Relaxed surfaces of InIrO4 (P2/c)

Miller indices refer to the conventional cell with roughly a = 4.7 Å, b = 5.8 Å, c = 5.2 Å, beta = 92.5°. A slab's termination, or an adsorbate's site, needn't be the most stable one. Unless it was free, the lattice is the bulk crystal's, which may come from another functional.

A (110) slab (8 In, 8 Ir and 32 O atoms), relaxed in r2SCAN:
48
Lattice="5.3131 0 0 -0.2218 7.3839 0 0 0 29.6553" pbc="T T F"
O 0.321 6.754 7.14
O 2.653 5.604 8.213
O 0.004 4.62 8.85
Ir 0.955 6.453 8.756
O 1.916 0.927 8.894
In 1.053 2.868 9.242
O 2.996 3.254 9.673
O 4.565 6.923 9.744
Ir 3.629 5.137 9.774
In 3.577 1.21 10.182
O 1.905 5.939 10.512
O -0.013 2.193 10.873
O 4.338 4.863 11.542
O 2.515 1.033 11.979
In 0.814 5.729 12.329
Ir 0.859 1.888 12.622
O 1.618 3.637 12.551
O 5.203 0.16 12.701
O 4.431 2.346 13.492
In 3.45 4.244 13.487
O 2.545 6.202 13.471
Ir 3.52 0.589 13.658
O 1.808 1.39 14.278
O -0.065 5.085 14.285
O 4.266 0.296 15.377
O 2.392 3.99 15.384
Ir 0.68 4.792 16.004
In 0.751 1.137 16.175
O 5.083 3.034 16.169
O 1.434 6.562 16.191
Ir 3.342 3.493 17.04
O 4.311 5.221 16.96
O 2.583 1.744 17.111
In 3.165 7.036 17.333
O 1.685 4.348 17.683
O 5.176 0.518 18.12
O 4.215 3.187 18.789
O 2.074 6.825 19.15
In 0.624 4.17 19.48
Ir 0.572 0.244 19.888
O 4.727 5.842 19.918
O 1.205 2.127 19.99
In 3.148 2.514 20.42
O 4.196 0.761 20.812
O 2.285 4.454 20.768
Ir 3.024 6.312 20.906
O 1.325 7.159 21.449
O 3.658 6.011 22.522

A (11-1) slab (16 In, 16 Ir and 64 O atoms), relaxed in r2SCAN:
96
Lattice="7.3872 0 0 1.9382 12.6101 0 0 0 25.7464" pbc="T T F"
O 6.372 5.393 7.23
O 3.648 11.698 7.23
O 0.53 1.581 7.48
O 5.193 7.886 7.48
O 5.193 2.854 7.556
O 2.468 9.159 7.556
O 3.963 0.154 8.126
Ir 2.099 0.816 8.095
In 5.989 0.97 8.115
O 3.676 5.174 8.077
O 1.239 6.459 8.126
Ir 6.762 7.121 8.095
In 3.264 7.275 8.115
O 8.338 11.48 8.077
In 1.688 4.444 8.641
Ir 5.425 4.378 8.552
Ir 2.701 10.683 8.552
In 6.35 10.749 8.641
O 2.579 2.551 8.894
O 7.242 8.856 8.894
O 7.147 3.704 9.287
O 4.423 10.009 9.287
O 5.893 6.137 9.477
O 3.168 12.442 9.477
O 6.125 1.136 10.215
O 3.4 7.441 10.215
O 4.935 3.605 10.338
O 2.21 9.91 10.338
O 2.238 4.816 10.68
O 6.9 11.121 10.68
Ir 6.651 2.858 11.039
Ir 3.926 9.163 11.039
In 3.046 2.87 11.05
In 7.709 9.175 11.05
O 3.521 0.823 11.232
O 8.184 7.128 11.232
O 1.011 2.138 11.399
O 5.674 8.443 11.399
In 1.507 0.096 11.651
Ir 5.268 0.111 11.691
Ir 2.543 6.416 11.691
In 6.169 6.401 11.651
O 6.971 4.476 12.014
O 4.247 10.781 12.014
O 4.262 5.651 12.349
O 8.925 11.956 12.349
O 5.801 1.832 12.522
O 3.076 8.137 12.522
O 3.24 3.071 13.224
O 7.903 9.376 13.224
O 2.055 5.557 13.397
O 6.717 11.862 13.397
O 2.07 0.427 13.733
O 6.733 6.732 13.733
Ir 3.773 4.792 14.055
In 7.535 4.807 14.096
In 4.81 11.112 14.096
Ir 8.436 11.097 14.055
O 0.643 2.765 14.348
O 5.306 9.07 14.348
O 5.52 4.08 14.515
O 2.796 10.385 14.515
Ir 2.39 2.045 14.708
In 5.995 2.032 14.696
In 3.27 8.338 14.696
Ir 7.053 8.35 14.708
O 6.803 0.087 15.066
O 4.079 6.392 15.066
O 4.106 1.297 15.408
O 1.382 7.602 15.408
O 2.916 3.767 15.531
O 7.579 10.072 15.532
O 7.811 5.07 16.27
O 5.086 11.376 16.27
O 1.894 1.199 16.46
O 6.557 7.504 16.46
O 6.462 2.352 16.853
O 3.737 8.657 16.853
In 7.353 0.459 17.105
In 4.629 6.764 17.105
Ir 3.616 0.525 17.195
Ir 8.279 6.83 17.195
In 3.052 3.933 17.631
O 5.078 4.749 17.621
In 7.715 10.238 17.631
O 2.354 11.054 17.621
Ir 6.942 4.086 17.652
O 2.641 6.033 17.67
Ir 4.218 10.391 17.652
O 7.303 12.338 17.67
O 3.848 2.049 18.19
O 8.511 8.354 18.19
O 1.124 3.322 18.267
O 5.786 9.627 18.267
O 7.332 5.815 18.517
O 4.607 12.12 18.517

A (010) slab (8 In, 8 Ir and 32 O atoms), relaxed in r2SCAN:
48
Lattice="5.3131 0 0 -0.4437 9.2209 0 0 0 24.4111" pbc="T T F"
O 2.196 1.113 7.159
O 0.238 3.497 7.159
O 1.975 5.724 7.159
O 0.016 8.108 7.159
In 3.874 2.305 7.562
In 3.652 6.916 7.562
Ir 1.328 0 8.454
Ir 1.106 4.61 8.454
O 4.965 1.005 8.748
O 2.783 3.606 8.748
O 4.743 5.615 8.748
O 2.561 8.216 8.748
O 2.288 1.003 9.906
O 0.147 3.607 9.906
O 2.066 5.613 9.906
O -0.075 8.218 9.906
Ir 3.985 0 10.185
Ir 3.763 4.61 10.185
In 1.217 2.305 11.251
In 0.995 6.916 11.251
O 4.75 1.17 11.483
O 2.998 3.44 11.483
O 4.528 5.78 11.483
O 2.776 8.051 11.483
O 2.093 1.17 12.928
O 0.342 3.44 12.928
O 1.871 5.78 12.928
O 0.12 8.051 12.928
In 3.874 2.305 13.16
In 3.652 6.916 13.16
Ir 1.328 0 14.227
Ir 1.106 4.61 14.227
O 4.945 1.003 14.505
O 2.803 3.607 14.505
O 4.723 5.614 14.505
O 2.581 8.218 14.505
O 2.308 1.005 15.663
O 0.127 3.606 15.663
O 2.086 5.615 15.663
O -0.095 8.216 15.663
Ir 3.985 0 15.957
Ir 3.763 4.61 15.957
In 1.217 2.305 16.849
In 0.995 6.916 16.849
O 4.853 1.113 17.252
O 2.895 3.497 17.252
O 4.631 5.724 17.252
O 2.673 8.108 17.252

A (111) slab (16 In, 16 Ir and 64 O atoms), relaxed in r2SCAN:
96
Lattice="7.3872 0 0 -1.2999 13.058 0 0 0 26.2352" pbc="T T F"
O 6.704 6.209 7.232
O 2.36 12.737 7.232
O 2.751 2.791 7.71
O 5.795 9.321 7.71
O 0.218 1.396 7.936
O 3.262 7.925 7.936
Ir 1.042 2.964 8.383
Ir 4.086 9.493 8.382
O 1.4 4.972 8.498
O 4.444 11.501 8.498
In 4.624 2.896 8.728
O 6.507 3.836 8.691
In 0.281 9.425 8.728
O 2.164 10.364 8.691
Ir -0.393 5.78 8.914
Ir 2.65 12.309 8.914
In 3.14 6.026 9.049
In -1.204 12.555 9.049
O 4.922 0.981 9.374
O 0.578 7.51 9.374
O 5.2 6.464 9.489
O 0.857 12.992 9.489
O 3.702 4.148 10.069
O -0.642 10.677 10.07
O 1.118 2.721 10.243
O 4.162 9.25 10.243
O 7.046 0.31 10.912
O 0.095 5.658 10.927
O 2.702 6.839 10.912
O 3.138 12.187 10.928
In 1.72 0.854 11.363
Ir 5.276 0.889 11.367
Ir 0.932 7.418 11.367
In 4.763 7.383 11.363
O 5.752 2.841 11.479
O 1.409 9.37 11.479
O 3.571 1.817 11.716
O -0.773 8.346 11.716
In 0.264 3.785 11.905
In 3.307 10.314 11.904
Ir 4.051 3.77 11.959
Ir -0.292 10.298 11.959
O 4.923 5.486 12.359
O 0.579 12.015 12.359
O 2.324 4.371 12.473
O 5.368 10.9 12.473
O 0.902 1.98 12.992
O 3.946 8.509 12.992
O 5.539 0.582 13.243
O 1.196 7.111 13.243
O -0.227 4.72 13.762
O 2.817 11.249 13.762
O 4.562 3.605 13.876
O 0.219 10.134 13.876
In 1.834 5.306 14.331
Ir 5.434 5.321 14.277
In 4.878 11.835 14.331
Ir 1.09 11.85 14.277
O 2.87 0.745 14.519
O 5.914 7.273 14.519
O 3.733 6.249 14.756
O -0.611 12.778 14.756
Ir 1.165 1.672 14.868
In 4.722 1.707 14.872
In 0.378 8.236 14.872
Ir 4.209 8.201 14.868
O 6.782 2.252 15.323
O 2.003 3.433 15.308
O 2.439 8.781 15.323
O 5.047 9.961 15.308
O 0.98 6.37 15.992
O 4.023 12.899 15.992
O 5.783 4.943 16.166
O 1.44 11.472 16.166
O 4.285 2.627 16.747
O -0.059 9.156 16.747
O 1.519 1.581 16.861
O 4.563 8.11 16.861
In 6.345 3.065 17.186
In 2.002 9.594 17.186
Ir 2.491 3.311 17.321
Ir 5.535 9.84 17.321
O 2.978 5.255 17.544
In 4.86 6.195 17.508
O 6.021 11.784 17.544
In 0.517 12.723 17.507
O 0.697 4.118 17.738
O 3.741 10.647 17.737
Ir 1.056 6.127 17.853
Ir 4.099 12.656 17.853
O 6.223 1.165 18.299
O 1.88 7.694 18.299
O 6.734 6.3 18.525
O 2.39 12.828 18.526
O 2.781 2.882 19.004
O 5.825 9.412 19.003

A (12-1) slab (20 In, 20 Ir and 80 O atoms), relaxed in r2SCAN:
120
Lattice="9.228 0 0 1.5005 13.6548 0 0 0 25.9801" pbc="T T F"
O 6.029 3.7 7.172
O 6.779 10.527 7.172
O 5.937 6.531 7.449
O 6.687 13.358 7.449
O 7.958 1.253 7.572
O 8.464 5.265 7.553
O 8.708 8.08 7.572
O 9.214 12.092 7.553
In 5.947 1.667 7.769
In 6.698 8.494 7.769
Ir 6.729 5.038 8.286
Ir 7.48 11.866 8.286
Ir 9.312 6.721 8.678
Ir 10.062 13.548 8.678
O 1.225 5.288 9.216
O 1.976 12.115 9.216
O 2.857 0.288 9.424
O 7.531 3.61 9.444
O 3.608 7.116 9.424
O 8.282 10.438 9.444
In 0.456 3.307 9.515
O 7.618 6.443 9.513
In 1.206 10.135 9.515
O 8.369 13.271 9.513
O 5.146 1.971 9.639
O 5.897 8.799 9.639
O 2.596 3.052 9.66
O 5.319 4.73 9.7
O 3.346 9.879 9.66
O 6.069 11.557 9.7
O 0.176 1.239 9.817
O 0.927 8.066 9.817
In 3.248 5.065 9.893
In 3.999 11.892 9.893
Ir 3.46 1.533 10.636
Ir 4.211 8.36 10.636
Ir 6.11 3.25 10.827
Ir 6.861 10.078 10.827
O 7.058 1.784 11.616
O 7.808 8.612 11.616
O 4.3 0.094 11.739
O 9.577 3.484 11.65
In 7.191 6.598 11.724
O 5.05 6.922 11.739
O 10.327 10.312 11.65
In 7.941 13.425 11.724
O 4.403 2.879 11.805
O 5.154 9.706 11.805
O 2.717 5.228 11.921
O 3.467 12.055 11.921
O 2.102 1.172 12.024
O 9.312 6.242 12.01
O 2.853 7.999 12.024
O 10.062 13.069 12.01
In 9.191 1.419 12.05
O 6.785 4.559 12.057
In 9.941 8.247 12.05
O 7.535 11.386 12.057
Ir 1.011 4.771 12.895
Ir 1.761 11.599 12.895
Ir 3.663 6.507 13.085
Ir 4.413 13.334 13.085
In 3.96 3.031 13.93
O 7.117 6.719 13.923
In 4.711 9.859 13.93
O 7.867 13.547 13.923
O 1.821 3.279 13.956
O 4.59 5.036 13.971
O 2.571 10.106 13.956
O 5.34 11.864 13.971
O 1.957 6.05 14.06
O 2.707 12.878 14.059
O 8.748 1.572 14.176
O 8.851 4.357 14.241
O 9.498 8.399 14.176
O 9.601 11.184 14.241
O 3.575 0.966 14.33
In 6.711 4.68 14.256
O 4.325 7.794 14.33
In 7.461 11.508 14.256
O 6.094 2.667 14.364
O 6.844 9.494 14.364
Ir 7.041 1.2 15.153
Ir 7.791 8.028 15.153
Ir 0.463 2.918 15.344
Ir 1.213 9.745 15.344
In 1.425 6.213 16.087
In 2.175 13.041 16.087
O 3.747 3.212 16.163
O 4.497 10.039 16.163
O 1.327 1.399 16.32
O 8.005 2.479 16.341
O 8.583 6.548 16.28
O 2.077 8.226 16.32
O 8.755 9.307 16.341
O 9.333 13.376 16.28
O 5.62 0.84 16.536
In 3.468 1.143 16.465
O 6.283 4.835 16.467
O 6.37 7.668 16.536
In 4.218 7.971 16.465
O 7.033 11.662 16.467
O 1.066 4.162 16.556
O 1.816 10.99 16.556
O 3.448 5.99 16.764
O 4.198 12.818 16.764
Ir 4.59 4.557 17.302
Ir 5.34 11.385 17.302
Ir 7.172 6.24 17.695
Ir 7.922 13.067 17.695
In 7.204 2.784 18.211
In 7.954 9.611 18.211
O 5.193 3.198 18.408
O 5.438 6.013 18.427
O 5.943 10.025 18.408
O 6.188 12.841 18.427
O 7.964 4.747 18.531
O 8.715 11.575 18.531
O 7.122 0.751 18.808
O 7.872 7.578 18.808

A (310) slab (16 In, 16 Ir and 64 O atoms), relaxed in r2SCAN with the first 44 atoms held:
96
Lattice="5.3131 0 0 -0.2218 17.9066 0 0 0 28.1846" pbc="T T F"
O 2.064 12.014 11.496
Ir 1.106 7.567 11.65
In 0.995 16.614 11.625
O 0.344 2.966 11.667
Ir 3.763 5.953 12.08
O 4.525 10.555 12.062
In 3.652 14.813 12.105
O 2.805 1.506 12.234
O 1.869 9.14 12.439
O 0.149 0.355 12.541
O 4.721 7.593 12.674
O 2.779 16.714 12.775
O 2.064 6.441 12.981
Ir 1.106 1.994 13.135
In 0.995 11.04 13.11
O 0.122 15.299 13.152
O 4.525 4.982 13.547
Ir 3.763 0.38 13.565
In 3.652 9.24 13.59
O 2.584 13.84 13.719
O 1.869 3.567 13.924
O -0.073 12.688 14.026
O 4.721 2.02 14.159
O 2.779 11.141 14.26
O 2.064 0.868 14.466
In 0.995 5.467 14.595
O 0.122 9.726 14.637
Ir 0.885 14.327 14.62
Ir 3.541 12.714 15.05
O 4.303 17.315 15.032
In 3.652 3.667 15.075
O 2.584 8.267 15.204
O 1.647 15.9 15.409
O -0.073 7.115 15.511
O 4.499 14.353 15.644
O 2.779 5.567 15.745
O 1.842 13.201 15.951
O 0.122 4.153 16.122
Ir 0.885 8.754 16.105
In 0.774 17.801 16.08
Ir 3.541 7.14 16.535
O 4.303 11.742 16.517
In 3.43 16 16.56
O 2.584 2.694 16.689
O 0.701 2.266 7.206
O 2.942 0.693 7.726
O 0.043 17.481 7.749
O 2.979 15.823 7.966
Ir 1.228 1.19 8.469
O 0.32 13.92 8.468
In 1.018 15.863 8.615
Ir 3.689 17.477 8.869
In 3.672 14.207 9.049
O 2.662 12.391 9.093
O 2.163 2.718 9.393
O 4.948 1.104 9.63
O 0.02 11.405 9.631
O 1.851 17.599 9.814
O 3.162 9.775 9.852
Ir 1.009 12.92 10.077
O 0.582 8.4 10.208
O 4.665 16.135 10.178
In 1.273 4.317 10.394
Ir 3.61 11.297 10.514
O 1.997 14.715 10.58
In 3.824 2.454 10.729
O 2.777 6.956 10.793
O 4.489 13.257 10.936
O 0.107 5.886 10.966
O 3.103 4.333 11.258
O 1.545 10.375 16.927
O 0.158 1.451 17.248
O 4.54 8.822 17.219
O 1.87 7.752 17.392
In 0.824 12.254 17.455
O 2.428 17.899 17.604
Ir 1.038 3.41 17.671
In 3.374 10.39 17.79
O 4.066 6.308 17.976
O 5.074 16.479 18.006
Ir 3.638 1.787 18.107
O 1.486 4.932 18.333
O 2.575 15.015 18.371
O 4.627 3.303 18.554
O 5.013 13.604 18.555
O 2.485 11.99 18.792
In 0.975 0.5 19.135
O 1.985 2.317 19.092
Ir 0.737 15.137 19.315
In 3.407 16.751 19.569
O 4.327 0.788 19.717
Ir 3.418 13.518 19.715
O 1.446 16.791 20.219
O 4.382 15.133 20.436
O 1.706 14.015 20.459
O 3.947 12.441 20.978

A (001) slab (8 In, 8 Ir and 32 O atoms), relaxed in r2SCAN:
48
Lattice="7.3872 0 0 1.619 7.2076 0 0 0 24.3091" pbc="T T F"
O 6.821 1.007 7.342
O 2.064 2.638 7.32
O 3.937 4.61 7.342
O 6.567 6.241 7.32
In 7.511 2.797 8.212
Ir 3.63 3.007 8.215
In 4.627 6.4 8.212
Ir 8.133 6.61 8.215
O 3.611 1.163 8.904
O 8.114 4.766 8.904
O 5.575 3.139 9.108
O 2.691 6.743 9.108
O 6.301 0.29 9.908
O 3.417 3.894 9.908
O 0.952 2.149 10.061
O 5.455 5.752 10.061
Ir 0.681 0.444 10.811
In 4.366 0.565 10.82
Ir 5.184 4.048 10.811
In 1.482 4.169 10.82
O 2.415 0.398 11.677
O 6.918 4.001 11.677
O 4.657 2.439 11.786
O 1.772 6.043 11.786
O 7.234 1.165 12.523
O 4.35 4.769 12.523
O 2.088 3.206 12.632
O 6.591 6.81 12.632
In 7.525 3.038 13.489
Ir 3.822 3.16 13.498
In 4.641 6.642 13.489
Ir 8.325 6.764 13.498
O 3.552 1.455 14.248
O 8.055 5.059 14.248
O 5.59 3.314 14.401
O 2.706 6.918 14.401
O 6.316 0.465 15.201
O 3.432 4.069 15.201
O 0.892 2.441 15.405
O 5.395 6.045 15.405
Ir 0.873 0.597 16.095
In 4.379 0.807 16.097
Ir 5.376 4.201 16.095
In 1.495 4.411 16.097
O 2.439 0.966 16.989
O 5.069 2.597 16.967
O 6.942 4.57 16.989
O 2.185 6.201 16.967

A (201) slab (20 In, 20 Ir and 80 O atoms), relaxed in r2SCAN:
120
Lattice="11.5352 0 0 -5.7676 11.7871 0 0 0 24.3594" pbc="T T F"
O -1.239 7.535 5.858
O 4.532 7.534 5.86
O -0.634 9.85 7.25
O 5.133 9.851 7.251
O -3.611 10.09 7.332
O 2.157 10.09 7.334
Ir -1.211 7.999 7.502
Ir 4.558 8 7.502
O -2.405 6.293 7.835
O 3.364 6.294 7.835
O 9.762 1.017 7.95
O 0.689 0.492 8.032
O 6.456 0.491 8.031
O 3.994 1.015 7.95
Ir -4.985 10.289 8.378
Ir 0.781 10.288 8.378
O 0.415 8.287 8.688
O 6.183 8.288 8.688
In -1.866 4.606 8.808
In 3.904 4.608 8.809
In 2.292 1.313 9.03
In 8.059 1.311 9.03
O -2.28 8.498 8.984
O 3.489 8.499 8.985
O -0.484 3.139 9.148
O 5.283 3.138 9.149
O 2.2 3.406 9.07
O 7.966 3.405 9.069
Ir 5.117 1.074 9.398
Ir 10.885 1.075 9.398
In 1.989 7.062 9.524
In 7.756 7.061 9.524
O -0.539 10.95 9.791
O 5.229 10.951 9.791
O -3.621 11.016 9.89
O 2.146 11.016 9.89
O 0.485 5.627 10.092
O 6.251 5.626 10.09
Ir 0.86 3.697 10.503
Ir 6.627 3.696 10.503
O -2.254 5.829 10.491
O 3.514 5.83 10.492
O 0.801 1.64 10.74
O 6.568 1.639 10.741
In -2.043 9.657 10.679
In 3.725 9.658 10.679
O 3.675 1.429 10.81
O 9.443 1.429 10.809
O -3.754 8.392 11.199
O 2.014 8.393 11.2
O -0.73 8.11 11.558
O 5.037 8.111 11.559
Ir -0.808 6.114 11.678
Ir 4.96 6.114 11.677
O -0.539 4.152 11.828
O 5.229 4.152 11.828
In 1.923 0.161 11.88
In 7.69 0.161 11.88
O 2.173 3.928 11.883
O 7.94 3.927 11.883
In 3.845 2.721 12.48
In 9.613 2.721 12.479
O 0.539 10.517 12.532
O 6.306 10.517 12.531
O -2.173 10.742 12.477
O 3.595 10.742 12.477
Ir 0.808 8.555 12.682
Ir 6.575 8.556 12.682
O 0.73 6.56 12.802
O 6.498 6.559 12.8
O -2.014 6.276 13.159
O 3.754 6.277 13.16
O 2.093 1.453 13.55
O 4.967 1.243 13.619
O 10.735 1.243 13.619
O 7.86 1.453 13.55
In 2.043 5.013 13.681
In 7.81 5.011 13.68
O -3.514 8.839 13.868
O 2.254 8.84 13.868
Ir -0.86 10.972 13.856
Ir 4.908 10.973 13.857
O -0.485 9.042 14.267
O 5.284 9.043 14.27
O 3.621 3.653 14.47
O 9.389 3.653 14.469
O 0.539 3.719 14.569
O 6.306 3.718 14.568
In -1.989 7.607 14.836
In 3.779 7.608 14.835
Ir 0.651 1.809 14.961
Ir 6.418 1.808 14.962
O -5.283 11.531 15.21
O 0.484 11.53 15.211
In 3.476 1.57 15.329
In 9.244 1.572 15.329
O -2.2 11.263 15.29
O 3.569 11.265 15.291
O 2.28 6.171 15.376
O 8.047 6.17 15.375
In -3.904 10.062 15.551
In 1.866 10.063 15.551
O -0.415 6.382 15.672
O 5.352 6.381 15.671
Ir -0.781 4.382 15.982
Ir 4.985 4.381 15.982
O -0.689 2.391 16.328
O 5.078 2.39 16.328
O 1.774 1.867 16.409
O 7.541 1.865 16.409
O -3.364 8.375 16.524
O 2.405 8.376 16.525
Ir 1.211 6.67 16.858
Ir 6.978 6.669 16.857
O -2.157 4.58 17.026
O 3.611 4.579 17.027
O 0.634 4.82 17.109
O 6.402 4.819 17.109
O 1.239 7.134 18.501
O 7.003 7.136 18.5

A (100) slab (12 In, 12 Ir and 48 O atoms, net moment 0.2 μB), relaxed in r2SCAN:
72
Lattice="5.3131 0 0 0 11.5352 0 0 0 28.1713" pbc="T T F"
O 0.426 1.822 8.151
O 3.401 3.706 8.196
O 0.745 7.829 8.196
O 3.083 9.713 8.151
O 0.363 5.176 8.367
O 3.02 6.359 8.367
O 2.891 0.694 8.513
O 0.234 10.841 8.513
In 1.424 3.453 8.749
In 4.08 8.082 8.749
Ir 1.189 0.677 9.42
Ir 3.995 4.941 9.398
Ir 1.338 6.594 9.398
Ir 3.846 10.859 9.42
O 2.222 5.049 10.379
O 4.879 6.486 10.379
O 2.052 2.241 10.498
O 4.935 3.594 10.498
O 2.278 7.941 10.498
O 4.708 9.294 10.498
O 4.902 0.532 10.588
O 2.245 11.004 10.588
In 3.852 1.99 11.685
In 1.196 9.545 11.685
In 1.213 3.787 11.911
In 3.869 7.748 11.911
O 0.32 2.124 12.922
O 3.043 3.604 12.883
O 0.387 7.931 12.883
O 2.977 9.411 12.922
O 2.804 0.626 13.089
O 0.155 5.182 13.088
O 2.811 6.354 13.088
O 0.147 10.91 13.089
Ir 1.106 0.811 14.086
Ir 3.763 4.928 14.086
Ir 1.106 6.608 14.086
Ir 3.763 10.724 14.086
O 4.722 0.626 15.082
O 2.058 5.182 15.084
O 4.714 6.354 15.084
O 2.066 10.91 15.082
O 1.892 2.124 15.249
O 4.549 9.411 15.249
O 4.483 3.604 15.288
O 1.826 7.931 15.288
In 1 3.787 16.26
In 3.657 7.748 16.26
In 3.674 1.99 16.486
In 1.017 9.545 16.486
O 2.624 0.532 17.583
O 5.28 11.004 17.583
O 0.161 2.241 17.674
O 2.591 3.594 17.673
O 5.248 7.941 17.673
O 2.818 9.294 17.674
O 5.304 5.049 17.793
O 2.647 6.486 17.793
Ir 1.024 0.677 18.751
Ir 3.531 4.941 18.774
Ir 0.874 6.594 18.774
Ir 3.68 10.859 18.751
In 0.789 3.453 19.422
In 3.446 8.082 19.422
O 4.635 0.694 19.658
O 1.979 10.841 19.658
O 1.85 5.176 19.805
O 4.506 6.359 19.805
O 1.787 1.822 20.02
O 4.125 3.706 19.975
O 1.468 7.829 19.975
O 4.443 9.713 20.02

A (13-2) slab (16 In, 16 Ir and 64 O atoms), relaxed in r2SCAN:
96
Lattice="9.228 0 0 -1.6862 10.2904 0 0 0 26.6817" pbc="T T F"
O 4.443 10.008 7.198
O 8.593 1.829 7.328
O 2.101 2.852 7.884
O 4.335 3.889 8.088
In 6.229 10.177 8.131
In 3.533 8.527 8.176
O 1.413 8.705 8.176
O -0.959 9.81 8.341
Ir 0.205 3 8.394
Ir 2.832 4.744 8.406
O -0.881 7.081 8.729
O 5.725 8.119 8.66
O 6.194 5.473 8.829
O 3.212 6.516 8.898
O 1.018 4.728 9.038
Ir 0.059 8.668 9.421
In 2.98 1.734 9.542
O 7.861 3.244 9.661
In 5.819 3.575 9.662
Ir 6.724 6.968 9.737
O 5.045 1.627 9.842
O 0.821 2.12 9.916
O 7.564 0.565 10.161
O 3.538 9.127 10.269
O 0.802 10.185 10.396
O 1.035 7.421 10.57
O 7.638 8.5 10.633
Ir 8.518 2.013 11.131
In 0.427 5.451 11.067
O 7.514 5.769 11.146
In 3.156 7.188 11.095
Ir 5.88 0.344 11.226
O 5.308 6.909 11.156
O 2.544 5.216 11.524
O 5.146 4.197 11.571
O 2.873 2.437 11.656
O 0.016 3.591 11.995
O 6.797 1.869 12.097
O 0.232 0.767 12.206
In 2.386 0.515 12.507
Ir 6.097 5.66 12.52
O 4.502 0.244 12.642
In 7.174 9.057 12.627
O 5.006 9.46 12.611
Ir 3.463 3.942 12.67
O 0.085 8.865 13.049
O 2.701 7.821 13.109
O 0.37 6.112 13.205
O 6.732 7.145 13.478
O 7.018 4.392 13.635
O 4.401 5.436 13.575
O 4.287 2.722 14.041
Ir 3.639 9.314 14.014
O 2.096 3.796 14.073
In -0.072 4.2 14.057
In 6.402 2.451 14.177
Ir 1.005 7.597 14.164
O 8.557 2.199 14.478
O 1.991 1.097 14.586
O 7.086 9.666 14.689
O 5.915 0.529 15.028
O 1.956 9.06 15.113
O 4.558 8.04 15.16
Ir 2.908 2.622 15.458
O 1.795 6.348 15.527
O -0.412 7.488 15.538
Ir 0.27 0.953 15.553
In 3.946 6.069 15.589
In 6.675 7.806 15.616
O -0.536 4.757 16.051
O 6.067 5.835 16.114
O 6.3 3.072 16.288
O 3.565 4.129 16.415
O 1.224 2.401 16.524
O 7.967 0.846 16.768
O 3.743 1.339 16.842
Ir 0.378 6.288 16.947
In 1.283 9.682 17.022
O -0.759 10.012 17.023
In 5.808 1.231 17.142
Ir 7.043 4.588 17.262
O 6.084 8.528 17.646
O 3.889 6.741 17.786
O 0.909 7.783 17.855
O 1.377 5.138 18.024
O 7.983 6.175 17.955
O 8.061 3.446 18.342
Ir 4.27 8.513 18.278
Ir 6.898 10.256 18.29
O 5.689 4.551 18.508
In 3.569 4.73 18.508
In 0.873 3.079 18.553
O 2.767 9.367 18.597
O 6.688 0.114 18.799
O 0.195 1.137 19.356
O 2.659 3.249 19.486

A (121) slab (20 In, 20 Ir and 80 O atoms), relaxed in r2SCAN:
120
Lattice="8.9689 0 0 -1.5439 14.3242 0 0 0 27.1118" pbc="T T F"
O -0.304 5.631 7.225
O -1.076 12.793 7.225
O 0.266 3.32 8.679
O -0.506 10.482 8.679
O 2.493 1.625 8.857
Ir -0.418 5.184 8.891
O 1.721 8.787 8.857
Ir -1.19 12.347 8.891
In 7.961 1.817 9.056
O 3.932 4.073 9.092
O 6.83 4.495 9.083
In 7.189 8.979 9.056
O 3.16 11.235 9.092
O 6.058 11.657 9.083
Ir 2.279 3.384 9.277
O 1.513 5.36 9.278
Ir 1.507 10.547 9.277
O 0.741 12.522 9.279
O 8.067 7.084 9.432
O 7.295 14.246 9.433
O 6.006 1.512 9.455
O 5.234 8.674 9.455
In 2.321 7.061 10.176
In 1.549 14.223 10.176
In 5.255 5.01 10.464
In 4.483 12.172 10.464
O 8.359 5.155 11.027
O 7.587 12.317 11.027
O 1.687 3.173 11.056
O 0.915 10.335 11.056
O 4.124 1.367 11.213
O 3.352 8.529 11.213
O 8.092 1.812 11.31
O 6.001 6.82 11.295
O 7.321 8.974 11.31
O 5.23 13.983 11.295
Ir 6.065 1.55 11.359
O 3.434 5.644 11.432
Ir 7.981 7.015 11.426
Ir 5.293 8.713 11.359
O 2.662 12.806 11.432
Ir 7.209 14.177 11.426
O 1.582 0.357 11.556
O 0.81 7.519 11.556
O 5.856 3.5 11.743
O 5.084 10.662 11.743
In -0.033 3.571 12.324
In -0.805 10.733 12.324
In 2.706 1.908 12.641
In 1.934 9.07 12.641
O 6.028 1.724 13.322
O 1.27 5.12 13.273
O 5.256 8.886 13.322
O 0.498 12.282 13.273
O 3.704 3.598 13.417
Ir 3.146 5.525 13.383
O 7.828 6.865 13.378
O 2.932 10.76 13.417
Ir 2.374 12.687 13.383
O 7.056 14.027 13.378
O 0.976 2.296 13.734
Ir 5.658 3.636 13.728
O 5.1 5.563 13.695
O 0.204 9.458 13.734
Ir 4.886 10.798 13.728
O 4.328 12.725 13.695
O 3.548 0.275 13.79
O 7.534 4.04 13.838
O 2.776 7.437 13.79
O 6.762 11.203 13.838
In 6.87 0.09 14.471
In 6.098 7.253 14.471
In -0.132 5.59 14.788
In -0.904 12.752 14.788
O 2.948 5.661 15.369
O 2.176 12.823 15.369
O 7.994 1.642 15.555
O 7.222 8.804 15.556
Ir 0.823 2.146 15.686
O 5.37 3.517 15.68
Ir 0.051 9.308 15.686
O 4.598 10.679 15.68
O 1.483 0.187 15.802
Ir 3.511 0.448 15.752
O 2.802 2.34 15.817
O 0.711 7.349 15.802
Ir 2.739 7.61 15.752
O 2.031 9.502 15.816
O 5.452 0.631 15.899
O 4.68 7.794 15.898
O 0.445 4.006 16.085
O 7.117 5.988 16.056
O -0.327 11.168 16.085
O 6.345 13.15 16.056
In 3.549 4.151 16.648
In 2.777 11.313 16.648
In 6.483 2.1 16.936
In 5.711 9.262 16.936
O 3.57 0.487 17.657
O 0.737 2.077 17.679
O 2.798 7.649 17.657
O -0.035 9.239 17.679
O 7.291 3.801 17.833
Ir 6.525 5.777 17.834
O 6.519 10.963 17.833
Ir 5.753 12.939 17.834
O 1.974 4.666 18.029
O 4.872 5.088 18.02
O 1.202 11.828 18.029
O 4.1 12.25 18.02
In 1.615 0.182 18.056
In 0.843 7.344 18.056
Ir 0.253 3.976 18.221
Ir -0.519 11.138 18.221
O 7.083 0.374 18.255
O 6.311 7.536 18.255
O -0.431 5.841 18.432
O -1.203 13.003 18.432
O 0.139 3.53 19.887
O -0.633 10.692 19.887
